Relaxed structures from a DFT study of the As vacancy at the Ga core of the 90° Shockley partial in GaAs (F-43m)

They can include metastable forms and reference structures, such as a clean host or a free molecule. Learned potentials proposed many of the starting structures, and made any amorphous part.

The defect in the dipole's cell (As287Ga288, charge +2, net moment 1 μB), relaxed in r2SCAN:
575
Lattice="19.6274 -19.6999 0.0151 21.968 19.6999 -0.0305 0 0 16.0337" pbc="T T T"
As 20.445 -16.82 0.018
Ga 22.732 -15.986 0.022
As 15.684 -13.536 0.015
As 22.627 -13.531 0.014
Ga 18.004 -12.711 0.016
Ga 24.903 -12.661 0.013
As 10.984 -10.265 0.026
As 17.973 -10.251 0.011
As 24.88 -10.222 0.005
Ga 20.291 -9.431 0.008
As 20.327 -6.973 0.005
As 27.205 -6.98 -0.002
Ga 29.511 -6.195 0.017
Ga 8.643 -6.103 0.027
Ga 15.712 -6.149 0.003
Ga 22.644 -6.147 0.002
As 22.762 -3.688 -0.003
As 29.567 -3.739 0.01
As 8.578 -3.581 0.033
Ga 3.838 -2.857 0.021
Ga 18.19 -2.868 -0.002
As 18.472 -0.42 0.007
Ga 1.142 0.426 0.017
As 35.451 2.822 0.006
As 7.619 2.909 0.005
As 21.12 2.871 -0.008
Ga 16.567 3.698 -0.009
Ga 23.459 3.711 -0.009
Ga 37.762 3.706 -0.007
As 16.675 6.145 -0.002
As 30.599 6.099 0.032
As 23.578 6.168 -0.004
Ga 32.939 6.943 0.003
Ga 18.977 6.969 -0.007
Ga 25.912 6.983 0.002
As 12.142 9.427 -0.016
As 19.017 9.421 0
As 25.96 9.451 0
Ga 14.439 10.214 0.023
Ga 21.317 10.258 -0.007
Ga 28.29 10.274 0.014
As 21.292 12.716 -0.009
As 28.281 12.757 0.001
Ga 16.699 13.466 -0.01
Ga 23.596 13.545 -0.01
As 23.501 16.003 -0.018
Ga 18.863 16.799 -0.018
As 3.504 -0.406 0.074
Ga 13.529 0.536 0.143
Ga 30.583 3.612 0.085
As 14.414 12.65 0.067
Ga 31.88 -3.015 0.215
Ga 8.447 0.539 0.228
As 32.438 -0.626 0.726
Ga 11.023 0.539 1.018
As 34.733 -0.619 1.742
As 28.788 -0.475 1.945
Ga 24.309 0.428 1.928
As 10.934 2.922 1.88
Ga 13.18 3.801 1.944
Ga 8.702 7.032 1.949
As 16.991 -16.819 2.016
Ga 19.292 -15.983 2.021
As 19.174 -13.532 2.017
As 26.047 -13.486 2.004
Ga 14.473 -12.756 2.02
Ga 21.476 -12.708 2.014
As 14.471 -10.273 2.016
As 21.442 -10.254 2.009
As 28.309 -10.242 1.991
Ga 30.621 -9.499 1.999
Ga 9.815 -9.42 2.034
Ga 16.804 -9.44 2.017
Ga 23.741 -9.422 2.011
As 30.612 -7.075 2.006
As 16.846 -6.97 2.019
As 23.771 -6.973 2.005
As 9.833 -6.922 2.033
Ga 19.183 -6.153 2.01
Ga 26.077 -6.168 2.001
Ga 12.194 -6.149 1.995
As 5.058 -3.661 2.029
As 12.294 -3.652 1.996
As 19.303 -3.693 2.013
As 26.168 -3.713 1.995
Ga 35.114 -3.038 2.008
Ga 21.64 -2.857 1.997
Ga 28.473 -2.931 2.011
Ga 14.703 -2.812 1.983
As 14.967 -0.371 1.971
As 21.946 -0.409 1.976
Ga 17.334 0.413 1.995
Ga 39.295 0.431 1.972
As 4.249 2.884 2.013
As 17.666 2.857 1.993
As 24.622 2.873 1.983
Ga 34.157 3.565 2.011
Ga 19.985 3.692 1.993
Ga 26.999 3.667 1.995
Ga 6.494 3.78 1.974
As 20.109 6.147 1.997
As 27.081 6.136 2
As 34.102 6.065 1.999
As 13.254 6.221 1.991
Ga 29.431 6.932 2.042
Ga 15.561 6.975 2.001
Ga 22.423 6.984 1.998
As 15.58 9.412 2.02
As 22.472 9.444 1.999
As 29.46 9.422 2.018
Ga 17.871 10.235 2.004
Ga 24.789 10.272 2.002
As 17.84 12.684 2.005
As 24.776 12.736 1.996
Ga 20.126 13.522 1.996
Ga 27.094 13.574 2.008
As 20.023 15.977 1.985
Ga 22.303 16.818 1.982
As 21.993 19.276 1.982
Ga 32.898 -6.3 2.114
Ga 7.37 -2.765 2.098
As 7.1 -0.311 2.142
Ga 4.683 0.444 2.055
As 31.707 2.769 2.138
As 32.861 -3.87 2.24
Ga 31.034 0.394 2.452
As 11.476 -0.331 3.521
As 38.093 -0.432 3.913
Ga 27.639 0.404 3.898
Ga 35.704 0.411 3.88
As 14.238 2.877 3.946
Ga 9.864 3.816 3.91
As 9.843 6.241 3.944
As 20.446 -16.822 4.024
Ga 22.73 -15.982 4.026
As 15.679 -13.549 4.02
As 22.619 -13.535 4.02
Ga 18 -12.72 4.018
Ga 24.905 -12.704 4.017
As 10.982 -10.278 4.034
As 17.974 -10.261 4.016
As 24.866 -10.262 4.013
Ga 27.162 -9.468 4.001
Ga 13.311 -9.426 4.022
Ga 20.292 -9.438 4.013
As 20.33 -6.981 4.009
As 27.162 -7.037 4.006
As 13.345 -6.939 4.022
Ga 29.473 -6.33 4.01
Ga 15.693 -6.118 4.02
Ga 22.643 -6.148 4.006
Ga 8.662 -6.05 4.043
As 29.464 -3.917 3.999
As 36.248 -3.77 4.031
As 22.758 -3.694 3.998
As 15.779 -3.648 4.03
Ga 3.805 -2.875 4.021
Ga 18.157 -2.851 4.012
Ga 25.074 -2.873 3.995
Ga 11.093 -2.737 3.963
As 3.485 -0.418 4.01
As 18.431 -0.403 4.021
As 25.336 -0.421 3.966
Ga 1.151 0.426 3.997
Ga 13.859 0.429 3.991
Ga 20.809 0.422 3.992
As 28.141 2.827 4.022
As 21.123 2.869 3.991
As 35.42 2.853 3.998
As 7.585 3.015 4.011
Ga 16.552 3.682 3.994
Ga 23.465 3.699 3.988
Ga 37.758 3.694 3.981
As 16.665 6.136 4.005
As 23.582 6.16 3.996
Ga 32.939 6.928 4.013
Ga 12.136 7.02 3.995
Ga 18.97 6.959 4.001
Ga 25.915 6.979 4.001
As 12.132 9.445 4.005
As 19.011 9.411 4.004
As 25.963 9.449 4.002
Ga 14.443 10.194 4.033
Ga 21.31 10.249 4.003
Ga 28.294 10.281 4.015
As 21.282 12.706 4
As 28.3 12.766 4.006
Ga 16.697 13.48 4.017
Ga 23.583 13.532 3.997
As 23.477 15.989 3.988
Ga 18.864 16.816 3.981
As 8.675 -3.543 4.05
Ga 30.566 3.604 4.133
As 30.592 6.09 4.075
As 14.43 12.622 4.076
Ga 31.674 -3.043 4.244
Ga 7.967 0.618 4.245
As 31.154 -0.639 4.772
Ga 10.358 0.624 5.465
As 28.847 -0.621 5.759
As 34.792 -0.482 5.931
Ga 39.261 0.418 5.929
As 10.925 2.959 5.921
As 16.964 -16.828 6.02
Ga 19.272 -15.994 6.023
As 19.162 -13.54 6.026
As 26.044 -13.494 6.031
Ga 14.512 -12.719 6.028
Ga 21.466 -12.716 6.024
As 14.493 -10.252 6.02
As 21.432 -10.262 6.02
As 28.312 -10.254 6.003
Ga 30.615 -9.48 6.027
Ga 9.815 -9.418 6.037
Ga 16.82 -9.43 6.018
Ga 23.731 -9.431 6.013
As 30.61 -7.051 6.036
As 16.86 -6.968 6.01
As 23.757 -6.985 6.012
As 9.827 -6.924 6.04
Ga 19.192 -6.151 6.01
Ga 26.063 -6.197 6.011
Ga 12.165 -6.067 6.016
As 26.128 -3.752 6.009
As 5.003 -3.707 6.024
As 19.314 -3.695 6.001
As 12.215 -3.57 6.004
Ga 28.429 -3.026 5.984
Ga 7.312 -2.851 6.034
Ga 21.648 -2.859 6.002
Ga 35.091 -2.946 6.019
Ga 14.623 -2.781 6.044
As 21.947 -0.411 5.988
Ga 4.497 0.437 6.041
Ga 17.266 0.425 6.029
Ga 24.278 0.439 5.982
As 4.234 2.889 6.019
As 17.669 2.864 5.999
As 24.602 2.882 6
Ga 13.234 3.736 5.973
Ga 19.994 3.688 5.995
Ga 26.964 3.693 5.997
Ga 34.238 3.681 6.042
Ga 6.491 3.77 6.043
As 20.112 6.146 6.004
As 34.156 6.143 6.016
As 13.251 6.177 5.989
As 27.068 6.154 6.012
Ga 8.707 7.011 5.968
Ga 15.554 6.965 6.013
Ga 22.427 6.974 6.001
As 15.577 9.404 6.036
As 22.467 9.432 6.006
As 29.453 9.437 6.026
Ga 17.873 10.222 6.009
Ga 24.782 10.251 6.007
As 17.848 12.667 6.009
As 24.755 12.712 6.002
Ga 20.126 13.528 6.002
Ga 27.069 13.533 6.005
As 20.019 15.986 5.99
Ga 22.301 16.824 5.991
As 21.992 19.283 5.962
Ga 32.907 -6.29 6.091
As 6.803 -0.421 6.12
As 14.844 -0.325 6.116
Ga 29.414 6.959 6.051
As 32.877 -3.856 6.172
As 31.908 2.819 6.153
Ga 32.56 0.438 6.46
As 10.161 -0.425 7.696
Ga 10.822 -2.821 7.93
As 25.483 -0.415 7.928
Ga 27.884 0.418 7.893
Ga 35.949 0.386 7.889
As 20.431 -16.825 8.029
Ga 22.713 -15.985 8.033
As 15.685 -13.54 8.036
As 22.622 -13.532 8.027
Ga 18.005 -12.713 8.034
Ga 24.898 -12.663 8.018
As 10.982 -10.266 8.044
As 17.973 -10.252 8.028
As 24.879 -10.224 8.016
Ga 13.314 -9.428 8.019
Ga 20.291 -9.431 8.025
Ga 27.185 -9.43 8.006
As 13.357 -6.951 7.993
As 20.327 -6.972 8.021
As 27.206 -6.984 8.015
Ga 29.511 -6.197 8.033
Ga 8.593 -6.145 8.043
Ga 15.704 -6.141 8.011
Ga 22.643 -6.144 8.017
As 36.243 -3.793 8.007
As 8.509 -3.684 8.047
As 15.823 -3.682 7.995
As 22.761 -3.684 8.011
As 29.568 -3.74 8.027
Ga 3.813 -2.875 8.037
Ga 18.186 -2.863 8.004
Ga 25.081 -2.857 8.005
As 18.499 -0.418 7.975
As 38.254 -0.435 7.977
Ga 1.118 0.419 8.029
Ga 20.828 0.426 7.978
As 35.452 2.821 8.025
As 7.62 2.9 8.025
As 21.124 2.872 8.003
As 28.175 2.856 7.981
As 14.354 3.013 8.003
Ga 23.459 3.707 8.004
Ga 37.764 3.703 8.013
Ga 9.859 3.79 7.957
Ga 16.64 3.762 8.011
As 30.598 6.098 8.05
As 9.842 6.217 7.969
As 16.709 6.193 8.017
As 23.574 6.161 8.011
Ga 32.937 6.944 8.021
Ga 12.14 6.993 7.994
Ga 19.004 6.996 8.011
Ga 25.905 6.97 8.018
As 12.137 9.419 8.003
As 19.026 9.44 8.017
As 25.944 9.431 8.017
Ga 14.436 10.21 8.041
Ga 28.27 10.246 8.031
Ga 21.323 10.265 8.011
As 21.287 12.72 8.009
As 28.246 12.712 8.017
Ga 16.699 13.466 8.008
Ga 23.589 13.54 8.008
As 23.481 15.996 8
Ga 18.867 16.799 8.001
As 3.468 -0.42 8.076
Ga 7.898 0.437 8.113
Ga 30.581 3.612 8.102
As 14.413 12.648 8.084
Ga 31.881 -3.017 8.233
Ga 13.909 0.63 8.233
As 32.439 -0.626 8.745
Ga 11.68 0.616 9.265
As 34.735 -0.619 9.761
As 12.251 -3.59 9.881
Ga 24.306 0.43 9.942
As 10.961 2.919 9.932
As 16.994 -16.821 10.037
Ga 19.296 -15.987 10.043
As 19.176 -13.534 10.036
As 26.037 -13.482 10.009
Ga 14.473 -12.753 10.038
Ga 21.478 -12.71 10.034
As 14.47 -10.268 10.029
As 21.442 -10.256 10.027
As 28.308 -10.25 10.008
Ga 30.618 -9.5 10.016
Ga 16.805 -9.436 10.032
Ga 23.74 -9.422 10.024
As 30.611 -7.075 10.023
As 16.844 -6.966 10.028
As 23.77 -6.971 10.02
As 9.834 -6.915 10.038
Ga 26.075 -6.165 10.014
Ga 12.18 -6.074 9.964
Ga 19.181 -6.149 10.024
As 19.303 -3.688 10.02
As 26.165 -3.709 10.01
Ga 35.116 -3.039 10.027
Ga 21.64 -2.852 10.011
Ga 28.471 -2.93 10.026
Ga 14.695 -2.811 9.985
As 28.782 -0.473 9.961
As 15.219 -0.399 10.025
As 21.944 -0.403 9.987
Ga 17.507 0.418 10.022
Ga 39.313 0.429 10.002
As 4.223 2.876 10.02
As 17.709 2.873 10.013
As 24.621 2.875 10
Ga 34.157 3.566 10.029
Ga 20.014 3.704 10.014
Ga 26.998 3.667 10.013
Ga 6.457 3.787 9.983
Ga 13.204 3.827 9.984
As 27.081 6.136 10.018
As 34.102 6.067 10.016
As 13.27 6.242 10.014
As 20.125 6.157 10.016
Ga 8.697 7.021 9.964
Ga 15.577 6.991 10.022
Ga 22.433 6.988 10.017
As 15.586 9.424 10.04
As 22.473 9.445 10.018
As 29.461 9.423 10.035
Ga 17.878 10.245 10.024
Ga 24.787 10.267 10.02
As 17.844 12.692 10.025
As 24.764 12.728 10.017
Ga 20.13 13.528 10.017
Ga 27.079 13.557 10.022
As 20.027 15.982 10.007
Ga 22.308 16.822 10.009
As 22.021 19.282 10.027
Ga 9.816 -9.41 10.051
Ga 32.898 -6.301 10.132
As 5.023 -3.682 10.052
Ga 7.334 -2.817 10.075
Ga 4.611 0.429 10.08
Ga 29.431 6.934 10.06
As 6.971 -0.365 10.198
As 31.706 2.77 10.155
As 32.862 -3.871 10.258
Ga 31.03 0.395 10.467
As 11.851 -0.426 11.554
Ga 11.139 -2.78 11.912
As 38.098 -0.43 11.936
Ga 27.634 0.405 11.917
Ga 35.707 0.413 11.897
As 20.452 -16.825 12.049
As 15.681 -13.546 12.037
As 22.622 -13.541 12.04
Ga 18.003 -12.718 12.036
Ga 24.903 -12.702 12.032
As 10.984 -10.271 12.049
As 17.974 -10.259 12.031
As 24.865 -10.26 12.027
Ga 27.159 -9.461 12.011
Ga 13.308 -9.409 12.028
Ga 20.292 -9.436 12.029
As 20.328 -6.978 12.024
As 27.16 -7.032 12.019
As 13.339 -6.915 11.996
Ga 29.472 -6.328 12.025
Ga 15.695 -6.119 12.033
Ga 22.641 -6.146 12.022
Ga 8.675 -6.026 12.041
As 29.463 -3.915 12.015
As 15.793 -3.652 12.029
As 22.755 -3.691 12.015
As 8.694 -3.509 12.041
Ga 25.071 -2.871 12.011
Ga 18.172 -2.847 12.024
As 25.328 -0.417 11.986
Ga 14.113 0.412 12.023
Ga 20.854 0.425 12.033
As 28.14 2.828 12.04
As 14.28 2.88 11.965
As 21.137 2.874 12.018
As 35.423 2.854 12.016
As 7.534 3.052 12.017
Ga 16.578 3.694 12.009
Ga 23.474 3.705 12.011
Ga 37.762 3.696 12.001
Ga 9.831 3.837 11.959
As 16.682 6.145 12.023
As 23.589 6.166 12.017
As 9.849 6.256 11.965
Ga 32.939 6.932 12.03
Ga 12.145 7.031 12.015
Ga 18.983 6.968 12.019
Ga 25.921 6.986 12.02
As 19.018 9.419 12.023
As 12.133 9.453 12.024
As 25.97 9.457 12.02
Ga 21.317 10.257 12.023
Ga 28.301 10.292 12.03
As 21.289 12.713 12.021
As 28.312 12.781 12.02
Ga 16.699 13.482 12.036
Ga 23.591 13.541 12.02
As 23.489 15.998 12.015
Ga 18.866 16.817 12.002
Ga 22.737 -15.991 12.053
As 36.25 -3.768 12.05
Ga 3.82 -2.861 12.056
As 3.547 -0.401 12.112
As 18.499 -0.403 12.08
Ga 1.193 0.427 12.056
As 30.593 6.093 12.093
Ga 14.445 10.198 12.053
As 14.431 12.625 12.095
Ga 7.935 0.649 12.227
Ga 30.565 3.605 12.151
Ga 31.673 -3.041 12.26
Ga 10.275 0.877 12.737
As 31.15 -0.638 12.787
As 28.844 -0.621 13.775
As 34.787 -0.481 13.944
As 16.97 -16.824 14.039
Ga 19.281 -15.993 14.046
As 19.165 -13.538 14.044
Ga 14.511 -12.712 14.041
Ga 21.47 -12.716 14.043
As 21.433 -10.262 14.037
As 14.49 -10.243 14.029
As 28.311 -10.233 14.015
Ga 30.616 -9.471 14.044
Ga 16.821 -9.428 14.035
Ga 23.732 -9.433 14.03
As 16.858 -6.967 14.027
As 23.756 -6.986 14.029
As 9.837 -6.909 14.046
Ga 26.061 -6.196 14.026
Ga 12.189 -6.104 14.021
Ga 19.192 -6.15 14.029
As 26.126 -3.751 14.024
As 5.065 -3.662 14.048
As 19.314 -3.694 14.022
As 12.279 -3.579 13.98
Ga 28.427 -3.026 14.001
Ga 21.65 -2.859 14.023
Ga 35.089 -2.945 14.036
Ga 7.372 -2.745 14.027
As 21.957 -0.411 14.036
Ga 24.285 0.44 14.014
Ga 39.267 0.422 13.951
As 4.251 2.881 14.049
As 10.915 2.902 13.965
As 17.67 2.864 14.024
As 24.606 2.884 14.024
Ga 13.209 3.716 13.973
Ga 19.995 3.692 14.019
Ga 26.967 3.697 14.018
As 20.116 6.149 14.024
As 34.157 6.145 14.031
As 13.25 6.162 14
As 27.072 6.159 14.031
Ga 8.702 7.038 13.979
Ga 15.551 6.956 14.028
Ga 22.431 6.982 14.021
As 22.477 9.442 14.024
As 29.458 9.447 14.042
Ga 17.872 10.219 14.027
Ga 24.795 10.269 14.024
As 17.849 12.666 14.027
As 24.78 12.734 14.022
Ga 20.127 13.529 14.021
Ga 27.099 13.573 14.019
As 20.023 15.987 14.01
Ga 22.306 16.826 14.014
As 21.998 19.285 13.993
As 26.045 -13.47 14.053
Ga 9.819 -9.413 14.054
As 30.61 -7.044 14.053
Ga 32.907 -6.286 14.108
Ga 14.694 -2.778 14.055
Ga 4.666 0.437 14.146
Ga 17.299 0.425 14.08
Ga 34.238 3.682 14.057
Ga 6.486 3.8 14.063
Ga 29.417 6.965 14.069
As 15.577 9.398 14.053
As 32.875 -3.853 14.188
As 14.887 -0.332 14.192
As 31.908 2.821 14.169
As 7.05 -0.315 14.29
Ga 32.556 0.44 14.475
Ga 27.891 0.417 15.912
Ga 35.941 0.388 15.9
Ga 13.318 -9.437 16.038
Ga 27.184 -9.424 16.024
As 13.362 -6.957 16.02
As 36.24 -3.793 16.022
As 15.831 -3.69 16.029
Ga 11.002 -3.229 16.021
Ga 25.083 -2.86 16.025
As 25.493 -0.418 15.952
As 38.241 -0.437 15.986
Ga 20.812 0.425 16.021
As 14.262 2.907 16.007
As 28.178 2.856 15.998
Ga 9.82 3.853 15.975
As 9.849 6.264 15.971
Ga 12.152 7.003 16.002
